Relaxed structures: P-4m2 CdZnTe2(100) [zincblende (110)] on Pnma NdRhO3(100)

3 cells of CdZnTe2(100) on 2 of NdRhO3(100), with [011] along [010]; the film is strained by +0.3% and −2.4% in the plane and +1.1% along its normal. The learned potential PET-MAD placed the film on the substrate, for up to three pairs of terminations. DFT then relaxed up to 6 Å on each side of the interface, with the rest of the substrate held and the rest of the film rigid, and the same atoms of each slab alone.

The interface (15 Cd, 32 Nd, 96 O, 32 Rh, 30 Te and 15 Zn atoms), relaxed in r2SCAN+rVV10:
220
Lattice="0 7.7688 0 -10.6843 0 0 0 0 57.6" pbc="T T F"
O -6.232 0.139 6.677
O -0.89 0.139 6.677
O -6.233 3.74 6.68
O -0.891 3.74 6.68
Nd -10.619 5.823 7.259
Nd -5.277 5.823 7.259
O -8.36 1.937 7.5
O -3.018 1.937 7.5
Rh -7.838 0.076 7.795
Rh -2.496 0.076 7.795
Rh -7.841 3.796 7.795
Rh -2.499 3.796 7.795
O -7.502 5.822 7.832
O -2.159 5.822 7.832
Nd -5.384 1.939 7.937
Nd -0.042 1.939 7.937
O -9.66 4.241 8.869
O -4.318 4.241 8.869
O -9.657 7.4 8.871
O -4.315 7.4 8.871
O -7.039 0.324 9.608
O -1.696 0.324 9.608
O -7.04 3.563 9.611
O -1.698 3.563 9.611
Nd -8.158 5.825 10.219
Nd -2.816 5.825 10.219
O -10.144 1.94 10.338
O -4.802 1.94 10.338
Rh -10.665 0.004 10.635
Rh -5.322 0.004 10.635
Rh -10.664 3.874 10.637
Rh -5.322 3.874 10.637
O -5.872 5.824 10.828
O -0.53 5.824 10.828
Nd -7.916 1.942 11.112
Nd -2.574 1.942 11.112
O -8.999 4.293 11.841
O -3.657 4.293 11.841
O -8.999 7.36 11.841
O -3.657 7.36 11.841
O -6.328 0.408 12.469
O -0.986 0.408 12.469
O -6.328 3.476 12.469
O -0.986 3.476 12.469
Nd -10.55 5.827 13.164
Nd -5.208 5.827 13.164
O -8.6 1.942 13.416
O -3.257 1.942 13.416
Rh -8.013 0 13.61
Rh -2.671 0 13.61
Rh -8.013 3.884 13.61
Rh -2.671 3.884 13.61
O -7.427 5.827 13.805
O -2.085 5.827 13.805
Nd -5.477 1.942 14.057
Nd -0.135 1.942 14.057
O -9.698 4.293 14.752
O -4.356 4.293 14.752
O -9.698 7.36 14.752
O -4.356 7.36 14.752
O -7.027 0.408 15.38
O -1.685 0.408 15.38
O -7.027 3.476 15.38
O -1.685 3.476 15.38
Nd -8.148 5.827 16.076
Nd -2.806 5.827 16.076
O -10.098 1.942 16.328
O -4.756 1.942 16.328
Rh -5.342 0 16.522
Rh 0 0 16.522
Rh -5.342 3.884 16.522
Rh 0 3.884 16.522
O -5.928 5.827 16.716
O -0.586 5.827 16.716
Nd -7.879 1.942 16.968
Nd -2.537 1.942 16.968
O -8.999 4.293 17.664
O -3.657 4.293 17.664
O -8.999 7.36 17.664
O -3.657 7.36 17.664
O -6.328 0.408 18.291
O -0.986 0.408 18.291
O -6.328 3.476 18.291
O -0.986 3.476 18.291
Nd -10.55 5.827 18.987
Nd -5.208 5.827 18.987
O -8.6 1.942 19.239
O -3.257 1.942 19.239
Rh -8.013 0 19.433
Rh -2.671 0 19.433
Rh -8.013 3.884 19.433
Rh -2.671 3.884 19.433
O -7.427 5.827 19.627
O -2.085 5.827 19.627
Nd -5.477 1.942 19.879
Nd -0.135 1.942 19.879
O -9.698 4.293 20.575
O -4.356 4.293 20.575
O -9.698 7.36 20.575
O -4.356 7.36 20.575
O -7.027 0.408 21.203
O -1.685 0.408 21.203
O -7.027 3.476 21.203
O -1.685 3.476 21.203
Nd -8.148 5.827 21.899
Nd -2.806 5.827 21.899
O -10.098 1.942 22.151
O -4.756 1.942 22.151
Rh -5.342 0 22.345
Rh 0 0 22.345
Rh -5.342 3.884 22.345
Rh 0 3.884 22.345
O -5.928 5.827 22.539
O -0.586 5.827 22.539
Nd -7.879 1.942 22.791
Nd -2.537 1.942 22.791
O -8.999 4.293 23.486
O -3.657 4.293 23.486
O -8.999 7.36 23.486
O -3.657 7.36 23.486
O -6.285 0.404 24.075
O -1.015 0.383 24.129
O -6.321 3.497 24.092
O -1.012 3.497 24.118
Nd -5.264 5.831 24.802
Nd -10.528 5.844 24.938
O -3.225 1.964 25.041
O -8.619 1.922 25.166
Rh -8.011 3.856 25.226
Rh -7.968 7.76 25.215
Rh -2.729 0.001 25.276
Rh -2.713 3.926 25.26
O -2.125 5.85 25.381
Nd -5.441 1.944 25.63
O -7.492 5.801 25.552
Nd -0.319 1.947 25.728
O -9.679 4.023 26.386
O -4.376 4.372 26.388
O -4.369 7.274 26.427
O -9.55 7.584 26.402
O -6.918 0.337 27.012
O -6.978 3.428 26.953
O -1.868 0.462 27.085
O -1.778 3.578 27.08
O -0.351 5.872 27.626
Nd -2.746 5.836 27.692
O -4.519 1.93 27.763
Nd -8.111 5.771 27.84
Nd -8.4 1.868 27.859
Rh -5.227 0.071 28.194
O -0.01 1.977 28.212
Rh -5.279 3.778 28.175
Rh -0.061 4.03 28.258
Rh -0.26 7.721 28.255
O -5.885 5.827 28.68
Nd -2.477 2.099 28.75
O -8.904 3.954 29.192
O -9.088 7.523 29.22
O -3.676 4.214 29.289
O -3.588 7.394 29.448
Te -6.124 2.133 30.207
Zn -4.558 5.745 30.216
Zn -1.603 7.311 30.33
Te -0.981 4.793 30.575
Zn -8.594 3.009 30.844
Te -9.514 0.406 31.057
Cd -4.992 1.073 32.609
Te -5.497 6.043 32.648
Te -2.198 0.773 32.707
Cd -8.258 6.371 32.774
Cd -1.28 3.369 32.934
Te -9.157 3.74 33.231
Te -5.63 2.434 34.991
Zn -4.785 4.954 35.011
Te -2.167 5.018 35.018
Zn -1.258 7.519 35.011
Te -9.29 7.676 35.064
Zn -8.22 2.306 35.167
Te -2.024 0.931 37.278
Cd -4.811 1.037 37.277
Te -9.147 3.521 37.278
Cd -1.25 3.627 37.277
Te -5.585 6.11 37.278
Cd -8.372 6.216 37.277
Zn -8.35 2.341 39.518
Te -5.72 2.45 39.518
Zn -4.789 4.931 39.518
Te -2.158 5.04 39.518
Zn -1.227 7.521 39.518
Te -9.281 7.629 39.518
Te -2.024 0.931 41.758
Cd -4.811 1.037 41.758
Te -9.147 3.521 41.758
Cd -1.25 3.627 41.758
Te -5.585 6.11 41.758
Cd -8.372 6.216 41.758
Zn -8.35 2.341 43.999
Te -5.72 2.45 43.999
Zn -4.789 4.931 43.999
Te -2.158 5.04 43.999
Zn -1.227 7.521 43.999
Te -9.281 7.629 43.999
Te -2.024 0.931 46.239
Cd -4.811 1.037 46.239
Te -9.147 3.521 46.239
Cd -1.25 3.627 46.239
Te -5.585 6.11 46.239
Cd -8.372 6.216 46.239
Zn -8.361 2.391 48.529
Te -5.719 2.478 48.459
Zn -4.8 4.981 48.529
Te -2.158 5.068 48.459
Zn -1.238 7.57 48.529
Te -9.28 7.658 48.459
Cd -4.544 0.654 50.142
Cd -0.982 3.244 50.142
Cd -8.105 5.833 50.142
Te -1.901 0.768 50.866
Te -9.024 3.357 50.866
Te -5.463 5.947 50.866

The strained slab of P-4m2 CdZnTe2(100) [zincblende (110)] alone (15 Cd, 30 Te and 15 Zn atoms), relaxed in r2SCAN+rVV10:
60
Lattice="0 7.7688 0 -10.6843 0 0 0 0 33.6" pbc="T T F"
Te -5.682 2.385 6.518
Te -2.12 4.974 6.519
Te -9.245 7.565 6.519
Zn -8.118 1.995 7.347
Zn -4.558 4.584 7.346
Zn -0.997 7.174 7.346
Cd -4.852 1.096 8.869
Cd -1.29 3.686 8.87
Cd -8.413 6.275 8.868
Te -2.06 0.978 9.11
Te -9.182 3.568 9.11
Te -5.621 6.157 9.109
Te -5.719 2.451 11.218
Te -2.158 5.041 11.218
Te -9.279 7.63 11.217
Zn -8.349 2.345 11.306
Zn -4.788 4.934 11.306
Zn -1.225 7.524 11.306
Te -2.05 0.959 13.493
Cd -4.837 1.065 13.493
Te -9.173 3.549 13.493
Cd -1.275 3.655 13.493
Te -5.611 6.139 13.493
Cd -8.398 6.245 13.493
Zn -8.376 2.37 15.733
Te -5.745 2.478 15.733
Zn -4.814 4.959 15.733
Te -2.184 5.068 15.733
Zn -1.253 7.549 15.733
Te -9.307 7.657 15.733
Te -2.05 0.959 17.974
Cd -4.837 1.065 17.973
Te -9.173 3.549 17.974
Cd -1.275 3.655 17.973
Te -5.611 6.139 17.974
Cd -8.398 6.245 17.973
Zn -8.376 2.37 20.214
Te -5.745 2.478 20.214
Zn -4.814 4.959 20.214
Te -2.184 5.068 20.214
Zn -1.253 7.549 20.214
Te -9.307 7.657 20.214
Te -2.05 0.959 22.454
Cd -4.837 1.065 22.454
Te -9.173 3.549 22.454
Cd -1.275 3.655 22.454
Te -5.611 6.139 22.454
Cd -8.398 6.245 22.454
Zn -8.387 2.419 24.744
Te -5.745 2.507 24.674
Zn -4.826 5.009 24.744
Te -2.183 5.096 24.674
Zn -1.264 7.598 24.744
Te -9.306 7.686 24.674
Cd -4.569 0.682 26.358
Cd -1.008 3.272 26.358
Cd -8.131 5.862 26.358
Te -1.927 0.796 27.082
Te -9.05 3.386 27.082
Te -5.489 5.975 27.082

The interface (15 Cd, 32 Nd, 96 O, 32 Rh, 30 Te and 15 Zn atoms), relaxed in r2SCAN+rVV10:
220
Lattice="0 7.7688 0 -10.6843 0 0 0 0 60.48" pbc="T T F"
O -6.288 0.103 7.89
O -0.945 0.103 7.89
O -9.947 3.733 7.861
O -4.605 3.733 7.861
Nd -5.366 5.808 8.55
Nd -0.024 5.808 8.55
O -8.24 1.857 8.642
O -2.898 1.857 8.642
O -7.682 5.692 9.01
O -2.34 5.692 9.01
Rh -7.896 7.741 9.037
Rh -2.554 7.741 9.037
Nd -5.469 1.9 9.118
Nd -0.127 1.9 9.118
Rh -8.351 3.689 9.111
Rh -3.009 3.689 9.111
O -9.703 7.432 10.083
O -4.361 7.432 10.083
O -9.689 4.467 10.322
O -4.347 4.467 10.322
O -6.922 3.406 10.666
O -1.58 3.406 10.666
O -7.043 0.295 10.834
O -1.701 0.295 10.834
O -10.122 1.937 11.548
O -4.78 1.937 11.548
Nd -8.109 5.853 11.496
Nd -2.767 5.853 11.496
Rh -10.659 0.008 11.879
Rh -5.317 0.008 11.879
Rh -10.675 3.849 11.925
Rh -5.332 3.849 11.925
O -5.87 5.814 12.096
O -0.528 5.814 12.096
Nd -7.881 1.961 12.32
Nd -2.539 1.961 12.32
O -8.999 4.293 13.087
O -3.657 4.293 13.087
O -8.999 7.36 13.087
O -3.657 7.36 13.087
O -6.328 0.408 13.715
O -0.986 0.408 13.715
O -6.328 3.476 13.715
O -0.986 3.476 13.715
Nd -10.55 5.827 14.411
Nd -5.208 5.827 14.411
O -8.6 1.942 14.663
O -3.257 1.942 14.663
Rh -8.013 0 14.857
Rh -2.671 0 14.857
Rh -8.013 3.884 14.857
Rh -2.671 3.884 14.857
O -7.427 5.827 15.051
O -2.085 5.827 15.051
Nd -5.477 1.942 15.303
Nd -0.135 1.942 15.303
O -9.698 4.293 15.999
O -4.356 4.293 15.999
O -9.698 7.36 15.999
O -4.356 7.36 15.999
O -7.027 0.408 16.626
O -1.685 0.408 16.626
O -7.027 3.476 16.626
O -1.685 3.476 16.626
Nd -8.148 5.827 17.322
Nd -2.806 5.827 17.322
O -10.098 1.942 17.574
O -4.756 1.942 17.574
Rh -5.342 0 17.768
Rh 0 0 17.768
Rh -5.342 3.884 17.768
Rh 0 3.884 17.768
O -5.928 5.827 17.962
O -0.586 5.827 17.962
Nd -7.879 1.942 18.214
Nd -2.537 1.942 18.214
O -8.999 4.293 18.91
O -3.657 4.293 18.91
O -8.999 7.36 18.91
O -3.657 7.36 18.91
O -6.328 0.408 19.538
O -0.986 0.408 19.538
O -6.328 3.476 19.538
O -0.986 3.476 19.538
Nd -10.55 5.827 20.234
Nd -5.208 5.827 20.234
O -8.6 1.942 20.486
O -3.257 1.942 20.486
Rh -8.013 0 20.68
Rh -2.671 0 20.68
Rh -8.013 3.884 20.68
Rh -2.671 3.884 20.68
O -7.427 5.827 20.874
O -2.085 5.827 20.874
Nd -5.477 1.942 21.126
Nd -0.135 1.942 21.126
O -9.698 4.293 21.821
O -4.356 4.293 21.821
O -9.698 7.36 21.821
O -4.356 7.36 21.821
O -7.027 0.408 22.449
O -1.685 0.408 22.449
O -7.027 3.476 22.449
O -1.685 3.476 22.449
Nd -8.148 5.827 23.145
Nd -2.806 5.827 23.145
O -10.098 1.942 23.397
O -4.756 1.942 23.397
Rh -5.342 0 23.591
Rh 0 0 23.591
Rh -5.342 3.884 23.591
Rh 0 3.884 23.591
O -5.928 5.827 23.785
O -0.586 5.827 23.785
Nd -7.879 1.942 24.037
Nd -2.537 1.942 24.037
O -8.999 4.293 24.733
O -3.657 4.293 24.733
O -8.999 7.36 24.733
O -3.657 7.36 24.733
O -6.326 0.407 25.349
O -0.984 0.405 25.352
O -6.309 3.505 25.355
O -0.987 3.466 25.361
Nd -10.542 5.818 26.077
Nd -5.238 5.819 26.073
O -8.606 1.933 26.294
O -3.207 1.977 26.326
Rh -2.659 0.035 26.51
Rh -8.014 3.879 26.466
Rh -2.646 3.92 26.522
Rh -8.015 7.757 26.481
O -2.1 5.862 26.722
O -7.463 5.816 26.75
Nd -5.438 1.965 26.928
Nd -0.126 1.906 26.975
O -9.698 4.214 27.607
O -9.722 7.428 27.591
O -4.346 7.441 27.562
O -4.278 4.375 27.737
O -6.932 0.411 28.144
O -6.971 3.403 28.106
O -1.712 0.4 28.327
O -1.748 3.475 28.302
Nd -8.24 5.709 29.024
Nd -2.733 5.861 28.985
O -10.116 1.868 29.286
O -4.863 2.022 29.29
O -0.515 5.727 29.338
Rh -5.281 7.721 29.299
Rh -0.046 3.777 29.41
Rh -5.543 4.04 29.447
O -5.995 5.961 29.521
Rh -10.614 7.651 29.494
Nd -7.898 1.766 29.711
Nd -2.624 1.871 29.889
O -8.832 7.424 30.348
O -3.655 7.548 30.438
O -7.287 4.007 30.54
O -1.099 3.306 31.011
Te -4.305 4.402 31.904
Te -0.845 7.576 32.024
Zn -3.454 6.911 32.244
Zn -0.119 2.39 32.377
Zn -6.942 4.208 32.422
Te -8.222 1.97 32.79
Cd -10.597 6.036 34.231
Te -4.286 0.419 34.413
Cd -3.612 3.126 34.412
Te -7.846 5.65 34.444
Te -0.873 3.409 34.654
Cd -7.05 0.482 34.781
Te -4.473 4.633 36.642
Te -0.831 7.28 36.623
Zn -10.666 2.009 36.703
Zn -7.102 4.56 36.719
Zn -3.464 7.116 36.715
Te -8.037 2.101 36.802
Te -4.319 0.566 38.941
Cd -7.106 0.672 38.941
Te -0.757 3.156 38.941
Cd -3.544 3.262 38.941
Te -7.88 5.745 38.941
Cd -10.667 5.851 38.941
Zn -10.645 1.976 41.181
Te -8.014 2.085 41.181
Zn -7.083 4.566 41.181
Te -4.453 4.675 41.181
Zn -3.522 7.156 41.181
Te -0.891 7.264 41.181
Te -4.319 0.566 43.422
Cd -7.106 0.672 43.422
Te -0.757 3.156 43.422
Cd -3.544 3.262 43.422
Te -7.88 5.745 43.422
Cd -10.667 5.851 43.422
Zn -10.645 1.976 45.662
Te -8.014 2.085 45.662
Zn -7.083 4.566 45.662
Te -4.453 4.675 45.662
Zn -3.522 7.156 45.662
Te -0.891 7.264 45.662
Te -4.319 0.566 47.903
Cd -7.106 0.672 47.903
Te -0.757 3.156 47.903
Cd -3.544 3.262 47.903
Te -7.88 5.745 47.903
Cd -10.667 5.851 47.903
Te -8.014 2.113 50.123
Te -4.452 4.703 50.123
Te -0.891 7.293 50.123
Zn -10.656 2.026 50.193
Zn -7.094 4.616 50.193
Zn -3.533 7.205 50.193
Cd -6.838 0.289 51.806
Cd -3.277 2.879 51.806
Cd -10.4 5.468 51.806
Te -4.196 0.403 52.53
Te -0.635 2.992 52.53
Te -7.757 5.582 52.53

The interface (15 Cd, 32 Nd, 96 O, 32 Rh, 30 Te and 15 Zn atoms), relaxed in r2SCAN+rVV10:
220
Lattice="0 7.7688 0 -10.6843 0 0 0 0 60.48" pbc="T T F"
O -6.232 0.139 7.831
O -0.89 0.139 7.831
O -6.233 3.74 7.833
O -0.891 3.74 7.833
Nd -10.619 5.823 8.412
Nd -5.277 5.823 8.412
O -8.36 1.937 8.654
O -3.018 1.937 8.654
Rh -7.838 0.076 8.949
Rh -2.496 0.076 8.949
Rh -7.841 3.796 8.949
Rh -2.499 3.796 8.949
O -7.502 5.822 8.986
O -2.159 5.822 8.986
Nd -5.384 1.939 9.091
Nd -0.042 1.939 9.091
O -9.66 4.241 10.023
O -4.318 4.241 10.023
O -9.657 7.4 10.025
O -4.315 7.4 10.025
O -7.039 0.324 10.762
O -1.696 0.324 10.762
O -7.04 3.563 10.765
O -1.698 3.563 10.765
Nd -8.158 5.825 11.373
Nd -2.816 5.825 11.373
O -10.144 1.94 11.491
O -4.802 1.94 11.491
Rh -10.665 0.004 11.789
Rh -5.322 0.004 11.789
Rh -10.664 3.874 11.791
Rh -5.322 3.874 11.791
O -5.872 5.824 11.982
O -0.53 5.824 11.982
Nd -7.916 1.942 12.266
Nd -2.574 1.942 12.266
O -8.999 4.293 12.995
O -3.657 4.293 12.995
O -8.999 7.36 12.995
O -3.657 7.36 12.995
O -6.328 0.408 13.623
O -0.986 0.408 13.623
O -6.328 3.476 13.623
O -0.986 3.476 13.623
Nd -10.55 5.827 14.318
Nd -5.208 5.827 14.318
O -8.6 1.942 14.57
O -3.257 1.942 14.57
Rh -8.013 0 14.764
Rh -2.671 0 14.764
Rh -8.013 3.884 14.764
Rh -2.671 3.884 14.764
O -7.427 5.827 14.958
O -2.085 5.827 14.958
Nd -5.477 1.942 15.21
Nd -0.135 1.942 15.21
O -9.698 4.293 15.906
O -4.356 4.293 15.906
O -9.698 7.36 15.906
O -4.356 7.36 15.906
O -7.027 0.408 16.534
O -1.685 0.408 16.534
O -7.027 3.476 16.534
O -1.685 3.476 16.534
Nd -8.148 5.827 17.23
Nd -2.806 5.827 17.23
O -10.098 1.942 17.482
O -4.756 1.942 17.482
Rh -5.342 0 17.676
Rh 0 0 17.676
Rh -5.342 3.884 17.676
Rh 0 3.884 17.676
O -5.928 5.827 17.87
O -0.586 5.827 17.87
Nd -7.879 1.942 18.122
Nd -2.537 1.942 18.122
O -8.999 4.293 18.818
O -3.657 4.293 18.818
O -8.999 7.36 18.818
O -3.657 7.36 18.818
O -6.328 0.408 19.445
O -0.986 0.408 19.445
O -6.328 3.476 19.445
O -0.986 3.476 19.445
Nd -10.55 5.827 20.141
Nd -5.208 5.827 20.141
O -8.6 1.942 20.393
O -3.257 1.942 20.393
Rh -8.013 0 20.587
Rh -2.671 0 20.587
Rh -8.013 3.884 20.587
Rh -2.671 3.884 20.587
O -7.427 5.827 20.781
O -2.085 5.827 20.781
Nd -5.477 1.942 21.033
Nd -0.135 1.942 21.033
O -9.698 4.293 21.729
O -4.356 4.293 21.729
O -9.698 7.36 21.729
O -4.356 7.36 21.729
O -7.027 0.408 22.357
O -1.685 0.408 22.357
O -7.027 3.476 22.357
O -1.685 3.476 22.357
Nd -8.148 5.827 23.052
Nd -2.806 5.827 23.052
O -10.098 1.942 23.304
O -4.756 1.942 23.304
Rh -5.342 0 23.499
Rh 0 0 23.499
Rh -5.342 3.884 23.499
Rh 0 3.884 23.499
O -5.928 5.827 23.693
O -0.586 5.827 23.693
Nd -7.879 1.942 23.945
Nd -2.537 1.942 23.945
O -8.999 4.293 24.64
O -3.657 4.293 24.64
O -8.999 7.36 24.64
O -3.657 7.36 24.64
O -6.267 0.405 25.252
O -1.028 0.395 25.264
O -6.313 3.479 25.268
O -1.022 3.483 25.263
Nd -5.234 5.824 25.942
Nd -10.589 5.84 26.033
O -8.596 1.934 26.247
O -3.261 1.947 26.218
Rh -2.713 0.009 26.428
Rh -8.01 3.869 26.4
Rh -2.699 3.883 26.424
Rh -7.977 7.767 26.355
O -7.447 5.815 26.609
O -2.163 5.831 26.631
Nd -5.488 1.923 26.877
Nd -0.159 1.938 26.856
O -9.629 7.501 27.424
O -9.725 4.158 27.491
O -4.378 4.291 27.531
O -4.351 7.305 27.569
O -6.99 3.403 28.125
O -6.98 0.364 28.17
O -1.772 0.437 28.182
O -1.734 3.552 28.22
Nd -2.729 5.783 28.944
Nd -8.229 5.926 28.86
O -0.39 5.895 28.924
O -4.678 1.902 29.155
O -10.443 1.996 29.236
Rh -5.308 3.914 29.255
Rh -5.304 7.674 29.304
Rh -10.67 4.027 29.391
Rh -0.087 7.761 29.391
Nd -8.211 1.878 29.532
O -5.95 5.793 29.56
Nd -2.435 1.982 29.742
O -8.842 4.152 30.223
O -3.657 4.065 30.423
O -9.017 7.524 30.415
O -3.625 7.458 30.468
Te -0.821 4.595 31.899
Cd -0.515 7.531 31.908
Cd -4.612 3.165 32.127
Cd -8.703 4.871 32.287
Te -3.592 0.233 32.4
Te -7.216 2.429 32.49
Te -7.236 6.354 34.21
Te -10.652 1.066 34.342
Zn -0.963 3.505 34.336
Zn -4.602 6.349 34.335
Zn -8.02 1.059 34.547
Te -3.572 3.93 34.554
Cd -8.061 5.04 36.545
Cd -4.575 2.386 36.644
Te -0.166 4.803 36.56
Te -3.767 7.492 36.589
Cd -0.956 7.497 36.607
Te -7.329 2.324 36.711
Zn -8.117 1.089 38.849
Te -0.063 1.198 38.848
Zn -0.994 3.679 38.849
Te -3.624 3.788 38.848
Zn -4.555 6.269 38.849
Te -7.186 6.377 38.848
Te -7.32 2.269 41.089
Cd -4.533 2.375 41.089
Te -0.197 4.858 41.089
Cd -8.094 4.964 41.089
Te -3.759 7.448 41.089
Cd -0.972 7.554 41.089
Zn -8.117 1.089 43.329
Te -0.063 1.198 43.329
Zn -0.994 3.679 43.329
Te -3.624 3.788 43.329
Zn -4.555 6.269 43.329
Te -7.186 6.377 43.329
Te -7.32 2.269 45.57
Cd -4.533 2.375 45.57
Te -0.197 4.858 45.57
Cd -8.094 4.964 45.57
Te -3.759 7.448 45.57
Cd -0.972 7.554 45.57
Zn -8.117 1.089 47.81
Te -0.063 1.198 47.81
Zn -0.994 3.679 47.81
Te -3.624 3.788 47.81
Zn -4.555 6.269 47.81
Te -7.186 6.377 47.81
Te -7.285 2.327 49.98
Te -0.162 4.917 49.98
Te -3.723 7.506 49.98
Cd -4.482 2.456 50.166
Cd -8.044 5.046 50.166
Cd -0.921 7.636 50.166
Zn -8.346 0.746 51.736
Zn -1.223 3.335 51.736
Zn -4.785 5.925 51.736
Te -0.105 1.125 52.542
Te -3.667 3.715 52.542
Te -7.228 6.304 52.542

The strained slab of P-4m2 CdZnTe2(100) [zincblende (110)] alone (15 Cd, 30 Te and 15 Zn atoms), relaxed in r2SCAN+rVV10:
60
Lattice="0 7.7688 0 -10.6843 0 0 0 0 33.6" pbc="T T F"
Te -7.46 2.074 6.52
Te -0.337 4.664 6.521
Te -3.898 7.254 6.52
Cd -4.82 1.958 7.257
Cd -8.382 4.547 7.258
Cd -1.258 7.136 7.257
Zn -8.13 1.098 8.849
Zn -1.008 3.687 8.849
Zn -4.568 6.277 8.848
Te -0.084 1.19 8.945
Te -3.647 3.779 8.945
Te -7.208 6.369 8.945
Te -7.334 2.242 11.132
Te -0.211 4.832 11.132
Te -3.773 7.421 11.132
Cd -4.54 2.346 11.187
Cd -8.102 4.936 11.187
Cd -0.979 7.526 11.187
Zn -8.123 1.091 13.387
Te -0.069 1.2 13.387
Zn -1 3.681 13.387
Te -3.631 3.789 13.387
Zn -4.561 6.27 13.387
Te -7.192 6.379 13.387
Te -7.326 2.27 15.628
Cd -4.539 2.376 15.628
Te -0.203 4.86 15.628
Cd -8.101 4.966 15.628
Te -3.765 7.449 15.628
Cd -0.978 7.555 15.628
Zn -8.123 1.091 17.868
Te -0.069 1.2 17.868
Zn -1 3.681 17.868
Te -3.631 3.789 17.868
Zn -4.561 6.27 17.868
Te -7.192 6.379 17.868
Te -7.326 2.27 20.109
Cd -4.539 2.376 20.109
Te -0.203 4.86 20.109
Cd -8.101 4.966 20.109
Te -3.765 7.449 20.109
Cd -0.978 7.555 20.109
Zn -8.123 1.091 22.349
Te -0.069 1.2 22.349
Zn -1 3.681 22.349
Te -3.631 3.789 22.349
Zn -4.561 6.27 22.349
Te -7.192 6.379 22.349
Te -7.291 2.328 24.519
Te -0.168 4.918 24.519
Te -3.729 7.508 24.519
Cd -4.488 2.458 24.705
Cd -8.05 5.048 24.705
Cd -0.927 7.637 24.705
Zn -8.352 0.747 26.275
Zn -1.229 3.337 26.275
Zn -4.791 5.926 26.275
Te -0.111 1.127 27.08
Te -3.673 3.716 27.08
Te -7.234 6.306 27.08
